Relaxed structures from a DFT study of interstitial O in amorphous In-Ga-Zn oxide (In:Ga:Zn = 1:1:2)

They can include metastable forms and reference structures, such as a clean host or a free molecule. Learned potentials proposed many of the starting structures, and made any amorphous part.

A periodic cell (Ga18In18O91Zn36), relaxed in r2SCAN:
163
Lattice="12.801 0 0 0 12.801 0 0 0 12.801" pbc="T T T"
O 1.926 3.642 0.115
In 4.101 8.604 0.088
Zn 1.414 7.332 0.254
O 3.5 0.495 0.357
O 8.655 11.57 0.429
Zn 3.446 4.791 0.539
O 8.634 2.005 0.7
O 5.998 2.46 0.712
O 10.187 8.924 0.654
O 5.459 10.247 0.65
O 2.183 9.234 0.781
Zn 0.486 2.549 0.859
Zn 11.85 5.297 1.14
O 10.993 0.315 1.241
O 7.252 4.865 1.22
O 8.664 5.302 1.263
Zn 5.095 0.908 1.356
O 11.699 3.479 1.361
O 0.122 11.037 1.354
O 0.501 6.457 1.631
Zn 9.481 7.318 1.603
Ga 7.449 3.035 1.812
O 7.51 7.844 1.775
Zn 11.3 9.933 1.753
Ga 2.559 0.538 1.946
O 0.826 0.979 1.95
In 10.322 2.119 2.001
O 4.65 7.84 1.977
O 4.571 4.764 2.139
Zn 6.366 9.608 2.227
Zn 8.945 11.676 2.296
In 6.087 6.282 2.424
Ga 12.301 12.548 2.525
O 2.964 11.623 2.559
O 3.681 1.77 2.723
In 1.554 10.078 2.722
O 10.691 6.391 2.863
O 5.672 12.645 2.905
O 8.899 3.219 3.013
Ga 12.428 7.073 3.117
O 12.465 8.933 3.084
Ga 4.401 3.317 3.243
O 7.817 10.394 3.214
O 10.741 11.336 3.19
O 8.45 0.426 3.478
O 6.276 2.709 3.641
O 11.441 1.184 3.694
Ga 4.176 8.359 3.692
Ga 4.371 11.595 3.765
O 5.147 9.917 3.877
Ga 6.734 0.839 4.025
In 9.667 4.876 4.007
O 7.547 5.563 3.965
O 0.511 11.621 4.026
O 2.447 8.725 4.127
O 5.079 6.912 4.4
O 11.639 3.982 4.562
O 0.391 6.466 4.64
In 11.845 10.191 4.74
In 10.046 0.083 4.789
Ga 12.336 2.32 4.849
O 3.589 3.959 4.795
Ga 8.176 9.807 4.816
O 9.948 9.193 4.887
O 1.297 1.788 5.041
Zn 7.053 3.929 5.094
Zn 6.782 6.688 5.333
O 3.474 12.152 5.269
Zn 1.59 12.598 5.384
Zn 4.275 5.554 5.628
O 6.211 0.417 5.763
O 10.151 6.182 5.794
In 1.515 7.743 5.8
O 7.711 8.246 5.834
Ga 2.445 2.973 5.869
O 8.802 3.699 5.855
In 12.268 5.277 6.094
Ga 9.608 7.858 6.072
O 11.016 11.564 6.118
O 0.113 9.206 6.229
O 8.974 0.652 6.435
O 11.586 1.756 6.462
O 6.086 5.228 6.483
O 7.932 10.737 6.496
Zn 4.371 0.342 6.599
O 3.118 6.685 6.666
O 1.22 3.985 6.875
Ga 7.472 12.577 6.921
O 3.641 2.159 6.991
Zn 9.742 2.365 6.959
Zn 9.381 4.974 7.187
Zn 9.838 10.547 7.328
Zn 6.877 9.305 7.429
O 1.029 12.258 7.36
O 0.376 6.663 7.453
Zn 0.881 10.386 7.54
Zn 11.857 12.795 7.45
O 11.189 4.349 7.681
O 10.056 8.579 7.707
Zn 12.638 2.844 7.899
Zn 3.756 7.887 8.013
Zn 1.855 5.404 8.164
Zn 6.568 5.929 8.241
Zn 11.946 7.948 8.185
O 2.47 9.455 8.217
O 5.138 9.32 8.294
O 4.398 12.714 8.476
O 8.386 5.406 8.727
O 7.313 7.94 8.727
O 7.437 12.489 8.726
O 10.473 11.616 8.806
O 9.467 2.141 8.896
O 12.382 1.117 8.993
In 3.86 2.262 9.009
O 12.676 9.548 9.103
In 3.801 10.812 9.228
Zn 1.176 0.062 9.362
Zn 9.17 0.228 9.382
O 2.566 6.777 9.392
Zn 11.52 5.119 9.511
O 2.922 4.148 9.62
O 5.25 6.302 9.631
In 9.147 7.537 9.575
Zn 8.532 3.637 9.654
O 0.053 3.749 9.716
O 11.154 6.941 9.768
Zn 5.994 0.218 9.892
In 1.694 8.55 10.011
Ga 11.32 10.478 9.983
O 2.455 1.319 10.229
O 5.516 2.108 10.223
In 5.797 8.432 10.183
In 11.207 2.228 10.383
Ga 3.646 5.679 10.57
O 1.97 11.406 10.573
O 10.253 4.062 10.684
O 10.101 9.248 10.67
O 3.704 9.064 10.772
O 4.882 11.617 10.863
In 1.51 3.052 11.004
O 9.887 0.633 11.203
O 7.444 4.027 11.245
Zn 6.379 5.753 11.33
O 8.207 6.825 11.365
O 7.253 9.709 11.37
Zn 3.288 12.708 11.428
O 12.021 11.274 11.458
Zn 11.293 7.88 11.718
O 0.424 8.436 11.682
O 6.89 0.091 11.787
O 12.679 1.762 11.85
Ga 5.899 3.052 11.758
O 4.76 4.545 11.78
In 9.243 5.117 12.083
O 5.683 7.459 12.071
Ga 6.256 11.16 12.085
O 2.969 6.467 12.238
Zn 9.185 10.073 12.175
Zn 11.619 0.139 12.275
In 0.964 10.486 12.29
Ga 8.541 0.479 12.487
O 10.792 6.342 12.746
Zn 7.394 8.127 12.686

A periodic cell (Ga18In18O91Zn36), relaxed in HSE06:
163
Lattice="12.801 0 0 0 12.801 0 0 0 12.801" pbc="T T T"
O 1.928 3.626 0.098
In 4.111 8.623 0.086
Zn 1.426 7.337 0.257
O 3.501 0.47 0.376
O 8.687 11.571 0.44
Zn 3.444 4.78 0.528
O 5.479 10.236 0.641
O 8.639 1.975 0.722
O 6.017 2.447 0.704
O 10.189 8.916 0.657
O 2.193 9.244 0.771
Zn 0.489 2.542 0.856
Zn 11.837 5.298 1.141
O 11.017 0.33 1.244
O 7.26 4.853 1.228
O 8.637 5.282 1.226
O 0.128 11.03 1.349
Zn 5.084 0.924 1.373
O 11.711 3.478 1.374
O 0.481 6.473 1.622
Zn 9.472 7.305 1.599
Ga 7.462 3.026 1.809
O 7.498 7.821 1.764
Zn 11.296 9.938 1.759
Ga 2.56 0.534 1.955
O 0.833 0.977 1.957
In 10.337 2.123 1.992
O 4.654 7.832 1.959
O 4.567 4.76 2.143
Zn 6.359 9.592 2.235
Zn 8.915 11.671 2.316
In 6.082 6.269 2.414
Ga 12.306 12.55 2.525
O 2.95 11.623 2.582
O 3.673 1.785 2.716
In 1.547 10.079 2.711
O 10.682 6.38 2.864
O 5.654 12.653 2.931
O 8.917 3.223 2.999
Ga 12.414 7.077 3.109
O 12.457 8.936 3.089
O 7.813 10.365 3.228
O 10.735 11.34 3.188
Ga 4.401 3.32 3.254
O 8.432 0.408 3.507
O 6.278 2.706 3.645
O 11.436 1.189 3.7
Ga 4.166 8.35 3.665
Ga 4.36 11.591 3.777
O 5.122 9.909 3.867
Ga 6.722 0.84 4.041
In 9.67 4.867 4.013
O 7.552 5.559 3.955
O 0.506 11.623 4.016
O 2.437 8.708 4.086
O 5.079 6.912 4.372
O 11.637 3.982 4.575
O 0.372 6.464 4.629
In 11.851 10.203 4.734
In 10.05 0.082 4.779
O 3.599 3.954 4.811
Ga 8.187 9.807 4.833
Ga 12.334 2.321 4.853
O 9.956 9.207 4.914
O 1.295 1.797 5.055
Zn 7.054 3.941 5.096
Zn 6.781 6.697 5.304
O 3.479 12.158 5.282
Zn 1.592 12.598 5.385
Zn 4.271 5.574 5.622
O 6.218 0.431 5.784
O 10.146 6.188 5.787
In 1.5 7.741 5.761
O 7.719 8.245 5.837
Ga 2.445 2.976 5.882
O 8.802 3.697 5.855
In 12.267 5.279 6.089
Ga 9.611 7.859 6.077
O 11.022 11.572 6.103
O 0.154 9.231 6.193
O 8.987 0.639 6.425
O 11.591 1.765 6.465
O 6.084 5.253 6.473
O 7.932 10.737 6.503
Zn 4.375 0.349 6.617
O 3.111 6.731 6.633
O 1.222 3.996 6.873
Ga 7.486 12.58 6.921
O 3.63 2.166 7.019
Zn 9.74 2.355 6.953
Zn 9.388 4.976 7.178
Zn 9.859 10.547 7.317
Zn 11.866 0.004 7.446
O 0.365 6.672 7.43
Zn 6.88 9.302 7.436
O 1.022 12.251 7.369
Zn 0.89 10.373 7.548
O 11.195 4.364 7.676
O 10.059 8.574 7.709
Zn 12.633 2.857 7.902
Zn 3.733 7.912 8.002
Zn 1.835 5.422 8.164
Zn 6.572 5.923 8.241
Zn 11.94 7.929 8.215
O 5.142 9.318 8.308
O 2.481 9.482 8.256
O 4.391 12.701 8.489
O 8.385 5.396 8.718
O 7.318 7.942 8.738
O 7.447 12.507 8.72
O 10.487 11.606 8.805
O 9.479 2.142 8.894
O 12.386 1.13 8.997
In 3.857 2.283 9.026
O 12.681 9.531 9.107
In 3.814 10.815 9.248
Zn 1.186 0.072 9.359
Zn 9.186 0.225 9.379
O 2.564 6.79 9.385
Zn 11.494 5.106 9.517
O 2.915 4.155 9.626
O 5.247 6.295 9.628
In 9.142 7.553 9.583
Zn 8.534 3.634 9.652
O 0.05 3.756 9.724
O 11.128 6.93 9.776
Zn 5.997 0.22 9.888
In 1.713 8.557 10.025
Ga 11.331 10.47 9.983
O 2.457 1.336 10.23
O 5.506 2.109 10.229
In 5.793 8.418 10.177
In 11.208 2.226 10.381
Ga 3.64 5.683 10.567
O 1.972 11.412 10.602
O 10.247 4.044 10.699
O 10.107 9.249 10.668
O 3.712 9.065 10.781
O 4.886 11.622 10.87
In 1.498 3.054 10.999
O 9.894 0.64 11.204
O 7.442 4.024 11.243
Zn 6.369 5.748 11.318
O 8.198 6.822 11.352
O 7.255 9.697 11.369
Zn 3.291 12.721 11.432
O 12.025 11.267 11.457
Zn 11.294 7.878 11.726
O 0.435 8.442 11.677
O 6.919 0.063 11.772
O 12.673 1.768 11.84
Ga 5.902 3.055 11.759
O 4.761 4.539 11.774
In 9.235 5.13 12.059
O 5.664 7.459 12.053
Ga 6.262 11.149 12.071
O 2.96 6.453 12.225
Zn 9.19 10.067 12.182
Zn 11.62 0.137 12.27
In 0.96 10.485 12.29
Ga 8.553 0.467 12.489
O 10.778 6.331 12.739
Zn 7.37 8.114 12.677

A periodic cell (Ga18In18O91Zn36, charge -1, net moment 1 μB), relaxed in r2SCAN:
163
Lattice="12.801 0 0 0 12.801 0 0 0 12.801" pbc="T T T"
O 1.594 3.864 0.149
In 4.138 8.472 0.078
O 3.463 0.586 0.323
Zn 1.39 7.493 0.289
O 8.738 2.095 0.467
O 8.827 11.597 0.456
O 6.016 2.446 0.615
Zn 3.369 4.883 0.62
O 5.447 10.168 0.63
Zn 0.082 5.066 0.737
O 10.226 8.823 0.665
Zn 0.231 2.393 0.775
O 2.256 9.317 0.795
O 7.109 4.988 0.944
O 11.509 3.654 1.061
O 11.063 0.46 1.191
O 0.117 11.086 1.31
Zn 5.067 0.989 1.377
Ga 7.54 3.24 1.374
O 9.193 5.567 1.532
Zn 11.334 9.93 1.705
O 0.79 6.498 1.784
O 7.458 7.906 1.841
Ga 2.532 0.588 1.926
Zn 9.395 7.532 1.931
O 0.797 1.039 1.989
In 10.278 2.202 1.972
O 4.647 7.749 1.976
O 4.49 4.737 2.202
Zn 6.342 9.594 2.238
Zn 8.894 11.703 2.348
In 6.09 6.197 2.397
O 2.938 11.675 2.523
Ga 12.266 12.567 2.511
O 3.643 1.821 2.694
In 1.563 10.1 2.717
O 8.72 3.239 2.855
O 5.649 12.69 2.898
O 12.502 8.95 3.041
O 10.655 6.678 3.137
Ga 12.458 7.06 3.098
O 10.738 11.356 3.12
O 7.78 10.414 3.248
Ga 4.358 3.323 3.361
O 8.405 0.454 3.524
O 11.367 1.234 3.649
Ga 4.152 8.321 3.67
Ga 4.35 11.611 3.728
O 5.088 9.915 3.811
In 9.582 4.926 3.865
O 6.069 2.693 3.985
O 7.484 5.558 3.966
O 0.481 11.647 3.997
Ga 6.674 0.897 4.061
O 2.437 8.726 4.13
O 5.03 6.904 4.446
O 11.558 3.998 4.474
O 0.39 6.441 4.643
In 11.825 10.194 4.696
In 10.012 0.155 4.827
Ga 12.27 2.348 4.826
O 3.454 4.016 4.834
Ga 8.145 9.814 4.848
O 9.921 9.207 4.874
O 1.221 1.791 5.02
Zn 6.995 3.925 5.172
O 3.426 12.135 5.229
Zn 6.736 6.689 5.351
Zn 1.552 12.608 5.371
Zn 4.243 5.553 5.691
O 6.168 0.29 5.766
O 8.782 3.684 5.813
O 10.073 6.155 5.799
In 1.513 7.718 5.805
Ga 2.355 2.974 5.874
O 7.695 8.238 5.852
In 12.17 5.29 6.056
Ga 9.604 7.851 6.054
O 10.989 11.575 6.069
O 0.128 9.228 6.181
O 11.499 1.735 6.408
O 8.932 0.651 6.5
O 6.069 5.244 6.539
O 7.935 10.713 6.532
Zn 4.334 0.281 6.583
O 3.053 6.63 6.749
O 3.557 2.095 6.942
O 1.117 3.962 6.871
Ga 7.438 12.533 6.936
Zn 9.686 2.392 6.993
Zn 9.309 4.96 7.175
Zn 9.857 10.525 7.305
O 1.013 12.236 7.348
O 0.318 6.657 7.406
Zn 11.853 12.776 7.418
Zn 6.931 9.254 7.499
Zn 0.945 10.353 7.515
O 11.135 4.336 7.678
O 10.044 8.583 7.683
Zn 12.569 2.842 7.885
Zn 11.923 7.965 8.131
Zn 1.774 5.397 8.154
Zn 3.821 7.71 8.151
O 2.512 9.361 8.213
O 5.197 9.307 8.33
Zn 6.53 5.87 8.355
O 4.351 12.668 8.46
O 7.429 12.478 8.743
O 8.376 5.413 8.75
O 7.368 7.916 8.844
O 10.484 11.603 8.776
O 9.443 2.194 8.936
O 12.342 1.118 8.951
In 3.743 2.192 8.954
O 12.693 9.541 9.06
In 3.831 10.749 9.213
Zn 9.184 0.239 9.314
Zn 1.111 0.035 9.393
O 4.978 6.447 9.39
Zn 11.497 5.123 9.543
O 2.327 6.661 9.546
O 2.869 4.103 9.559
O 12.783 3.727 9.727
O 11.176 6.954 9.695
In 9.168 7.424 9.679
Zn 8.524 3.698 9.797
Zn 5.989 0.166 9.897
In 1.686 8.546 10.006
Ga 11.354 10.477 9.954
O 2.36 1.323 10.246
In 5.811 8.359 10.214
O 5.248 1.913 10.311
In 11.168 2.24 10.367
O 2.043 11.403 10.528
Ga 3.617 5.669 10.575
O 10.179 9.249 10.709
O 10.201 4.075 10.802
O 3.757 8.988 10.784
O 4.892 11.569 10.861
In 1.487 3.097 10.993
O 7.114 3.965 11.015
O 9.904 0.576 11.139
O 12.143 11.34 11.346
O 7.318 9.652 11.431
Zn 3.352 12.761 11.38
O 8.633 6.717 11.642
Ga 5.661 3.054 11.673
Zn 11.398 7.9 11.671
O 0.486 8.593 11.701
O 12.679 1.717 11.778
O 4.445 4.445 11.796
O 6.924 12.794 11.799
Zn 6.861 5.637 11.869
O 5.842 7.3 12.037
Ga 6.247 11.085 12.077
Zn 11.566 0.085 12.228
Zn 9.232 10.054 12.202
O 2.986 6.563 12.326
In 1.067 10.584 12.283
Ga 8.568 0.458 12.435
O 11.802 6.173 12.361
In 10.053 5.134 12.536
Zn 7.529 8.074 12.718

A periodic cell (Ga18In18O91Zn36, charge -1, net moment 1 μB), relaxed in HSE06:
163
Lattice="12.801 0 0 0 12.801 0 0 0 12.801" pbc="T T T"
O 1.596 3.866 0.126
In 4.143 8.483 0.075
O 3.471 0.561 0.342
Zn 1.412 7.492 0.302
O 8.745 2.078 0.484
O 8.844 11.603 0.459
O 6.037 2.441 0.614
Zn 3.378 4.87 0.604
O 5.464 10.156 0.62
Zn 0.054 5.059 0.73
O 10.209 8.822 0.68
Zn 0.248 2.383 0.774
O 2.259 9.321 0.791
O 7.109 4.991 0.952
O 11.539 3.631 1.085
O 11.08 0.466 1.197
O 0.118 11.071 1.316
Zn 5.064 1.006 1.391
Ga 7.562 3.249 1.365
O 9.174 5.534 1.472
Zn 11.322 9.928 1.72
O 0.744 6.505 1.769
O 7.442 7.886 1.834
Ga 2.54 0.576 1.937
Zn 9.376 7.514 1.929
O 0.809 1.022 1.987
In 10.296 2.208 1.96
O 4.641 7.738 1.96
O 4.484 4.732 2.208
Zn 6.338 9.583 2.243
In 6.08 6.185 2.392
Zn 8.876 11.7 2.354
O 2.926 11.667 2.548
Ga 12.27 12.564 2.511
O 3.635 1.833 2.688
In 1.552 10.094 2.711
O 8.747 3.244 2.845
O 5.63 12.698 2.923
O 10.63 6.638 3.122
Ga 12.422 7.053 3.092
O 12.486 8.945 3.054
O 10.733 11.364 3.128
O 7.782 10.392 3.255
Ga 4.356 3.322 3.371
O 8.387 0.437 3.545
Ga 4.144 8.316 3.647
O 11.364 1.237 3.655
Ga 4.341 11.606 3.742
O 5.071 9.908 3.802
In 9.583 4.908 3.893
O 6.062 2.691 4.002
O 7.489 5.554 3.955
O 0.477 11.643 3.994
Ga 6.663 0.897 4.08
O 2.43 8.713 4.099
O 5.029 6.907 4.422
O 11.558 3.994 4.496
O 0.368 6.441 4.633
In 11.831 10.202 4.697
In 10.014 0.144 4.807
Ga 12.27 2.345 4.83
O 3.461 4.009 4.85
O 9.928 9.215 4.888
Ga 8.157 9.816 4.857
O 1.222 1.798 5.036
Zn 6.989 3.935 5.178
O 3.433 12.141 5.245
Zn 6.736 6.698 5.322
Zn 1.555 12.605 5.371
Zn 4.235 5.574 5.68
O 6.173 0.306 5.789
O 8.779 3.69 5.819
O 10.075 6.165 5.803
In 1.496 7.715 5.769
O 7.7 8.239 5.849
Ga 2.357 2.977 5.89
In 12.17 5.292 6.054
Ga 9.605 7.857 6.056
O 10.993 11.582 6.057
O 0.163 9.248 6.157
O 11.512 1.742 6.415
O 8.946 0.643 6.478
O 6.063 5.267 6.526
O 7.936 10.716 6.533
Zn 4.338 0.292 6.604
O 3.043 6.669 6.724
O 1.126 3.974 6.877
Ga 7.454 12.539 6.934
O 3.546 2.105 6.978
Zn 9.689 2.381 6.981
Zn 9.319 4.967 7.174
Zn 9.87 10.531 7.298
O 0.307 6.668 7.384
O 1.009 12.226 7.358
Zn 11.859 12.784 7.416
Zn 6.931 9.256 7.499
Zn 0.954 10.34 7.527
O 11.141 4.346 7.668
O 10.049 8.588 7.678
Zn 12.568 2.849 7.883
Zn 1.765 5.428 8.143
Zn 11.917 7.958 8.149
Zn 3.808 7.723 8.152
Zn 6.527 5.873 8.344
O 5.201 9.311 8.342
O 2.524 9.387 8.252
O 4.341 12.658 8.477
O 8.368 5.412 8.742
O 7.436 12.5 8.736
O 7.371 7.923 8.849
O 10.495 11.596 8.779
O 9.456 2.193 8.928
O 12.349 1.123 8.956
In 3.743 2.22 8.978
O 12.698 9.529 9.071
In 3.844 10.752 9.232
Zn 9.194 0.239 9.316
Zn 1.133 0.048 9.381
O 4.978 6.452 9.384
Zn 11.481 5.11 9.533
O 2.338 6.679 9.533
O 2.87 4.112 9.596
O 12.781 3.725 9.726
O 11.148 6.941 9.688
In 9.157 7.433 9.681
Zn 8.527 3.697 9.785
Zn 5.986 0.169 9.894
In 1.708 8.554 10.021
Ga 11.359 10.47 9.957
In 5.809 8.354 10.206
O 2.368 1.338 10.252
O 5.262 1.932 10.299
In 11.173 2.234 10.36
Ga 3.622 5.678 10.577
O 2.037 11.409 10.565
O 10.184 9.241 10.707
O 10.206 4.058 10.794
O 3.767 8.991 10.792
O 4.897 11.572 10.866
In 1.469 3.098 10.988
O 7.148 3.947 11.042
O 9.908 0.588 11.14
O 7.323 9.645 11.433
O 12.121 11.313 11.372
Zn 3.348 12.759 11.392
O 8.609 6.714 11.62
Zn 11.416 7.897 11.648
Ga 5.684 3.049 11.676
O 0.503 8.586 11.697
O 12.676 1.721 11.771
O 4.503 4.474 11.794
O 6.943 12.777 11.789
Zn 6.806 5.62 11.877
O 5.826 7.309 12.018
Ga 6.255 11.078 12.068
Zn 11.567 0.091 12.224
Zn 9.237 10.047 12.208
O 11.777 6.162 12.341
O 2.991 6.561 12.314
In 1.051 10.574 12.289
Ga 8.575 0.455 12.436
In 10.013 5.178 12.466
Zn 7.506 8.062 12.71

A periodic cell (Ga18In18O90Zn36), relaxed in r2SCAN:
162
Lattice="12.801 0 0 0 12.801 0 0 0 12.801" pbc="T T T"
O 1.529 3.916 0.14
In 4.133 8.469 0.071
O 3.493 0.627 0.297
Zn 1.395 7.496 0.336
O 8.78 11.578 0.444
O 8.753 2 0.488
O 6.041 2.566 0.584
Zn 3.343 4.9 0.61
O 5.448 10.162 0.604
O 7.811 4.997 0.724
Zn 12.75 5.079 0.691
O 10.143 8.908 0.723
Zn 0.195 2.434 0.788
O 2.253 9.311 0.804
O 11.396 3.665 1.055
O 11.078 0.411 1.204
Zn 5.094 1.068 1.334
Ga 7.621 3.242 1.282
O 0.135 11.089 1.321
Zn 11.336 9.983 1.684
O 0.733 6.459 1.767
O 7.484 7.834 1.81
Ga 2.55 0.631 1.893
O 0.807 1.07 1.982
In 10.28 2.136 1.992
O 4.696 7.804 1.984
O 4.647 4.748 2.117
Zn 9.386 7.718 2.054
Zn 6.308 9.62 2.222
Zn 8.896 11.698 2.329
In 6.123 6.243 2.412
O 2.926 11.709 2.5
Ga 12.301 12.573 2.523
O 3.66 1.905 2.615
In 1.558 10.104 2.717
O 8.801 3.356 2.761
O 10.532 6.461 2.868
O 5.649 12.732 2.858
Ga 12.334 7.019 3.026
O 12.437 8.913 3.008
O 10.726 11.367 3.15
O 7.802 10.355 3.204
Ga 4.416 3.359 3.334
O 8.429 0.483 3.483
O 11.389 1.221 3.665
Ga 4.16 8.352 3.681
Ga 4.344 11.656 3.696
O 5.081 9.955 3.806
O 7.496 5.559 3.933
Ga 6.692 0.905 4.035
O 6.1 2.708 3.981
In 9.6 4.855 4.009
O 0.483 11.624 4.001
O 2.428 8.713 4.104
O 5.044 6.92 4.433
O 11.574 3.971 4.512
O 0.235 6.49 4.62
In 11.813 10.162 4.686
In 10.024 0.111 4.807
Ga 12.297 2.324 4.848
O 3.462 4.048 4.779
O 9.91 9.126 4.79
Ga 8.148 9.799 4.831
O 1.251 1.783 5.011
Zn 6.965 3.929 5.209
O 3.434 12.17 5.205
Zn 6.744 6.682 5.347
Zn 1.555 12.596 5.382
O 6.185 0.283 5.731
Zn 4.243 5.57 5.684
Ga 2.381 2.985 5.842
O 8.78 3.688 5.808
O 10.081 6.152 5.785
In 1.473 7.696 5.754
O 7.691 8.234 5.852
In 12.188 5.263 6.082
Ga 9.595 7.846 6.056
O 10.982 11.537 6.071
O 0.123 9.22 6.177
O 11.527 1.723 6.43
O 8.943 0.662 6.464
O 6.073 5.245 6.531
O 7.95 10.71 6.506
Zn 4.354 0.304 6.558
O 3.034 6.642 6.717
O 3.606 2.138 6.908
O 1.127 3.947 6.861
Ga 7.453 12.538 6.909
Zn 9.715 2.383 6.995
Zn 9.316 4.961 7.186
Zn 9.85 10.518 7.322
O 0.328 6.645 7.394
O 1.003 12.228 7.351
Zn 11.845 12.761 7.43
Zn 6.911 9.264 7.485
Zn 0.936 10.342 7.513
O 11.123 4.323 7.69
O 10.054 8.572 7.675
Zn 12.578 2.828 7.912
Zn 3.797 7.725 8.127
Zn 11.941 7.949 8.138
Zn 1.776 5.391 8.153
O 2.499 9.361 8.226
O 5.181 9.315 8.315
Zn 6.529 5.872 8.369
O 4.334 12.684 8.436
O 8.388 5.441 8.742
O 7.429 12.486 8.715
O 7.356 7.927 8.831
O 10.484 11.598 8.78
In 3.713 2.184 8.931
O 9.435 2.2 8.935
O 12.318 1.111 8.977
O 12.69 9.531 9.07
In 3.814 10.761 9.193
Zn 9.183 0.241 9.304
Zn 1.085 0.026 9.406
O 4.961 6.456 9.373
O 2.845 4.101 9.543
O 2.311 6.661 9.548
Zn 11.423 5.098 9.576
O 12.747 3.731 9.749
O 11.187 6.946 9.711
In 9.172 7.455 9.65
Zn 8.516 3.707 9.781
Zn 5.976 0.169 9.862
In 1.683 8.546 10.024
Ga 11.356 10.475 9.96
O 2.332 1.327 10.235
In 5.794 8.362 10.202
O 5.192 1.887 10.32
In 11.14 2.254 10.396
O 2.03 11.402 10.537
Ga 3.602 5.672 10.558
O 10.175 9.246 10.707
O 3.751 8.988 10.788
O 4.877 11.574 10.833
O 7 4.031 10.859
O 10.143 4.08 10.862
In 1.471 3.098 10.995
O 9.905 0.553 11.129
O 7.292 9.663 11.396
O 12.128 11.315 11.372
Zn 3.352 12.779 11.363
Ga 5.624 3.083 11.617
O 8.618 6.787 11.611
Zn 11.371 7.866 11.645
O 0.462 8.548 11.721
O 6.895 0.009 11.777
O 12.658 1.732 11.801
O 4.391 4.446 11.79
Zn 6.886 5.665 11.799
O 5.839 7.284 12.043
Ga 6.226 11.097 12.049
Zn 11.576 0.088 12.226
Zn 9.215 10.065 12.174
O 2.982 6.585 12.345
In 1.061 10.564 12.284
Ga 8.555 0.416 12.403
In 9.791 5.123 12.632
O 11.49 6.223 12.573
Zn 7.519 8.113 12.685
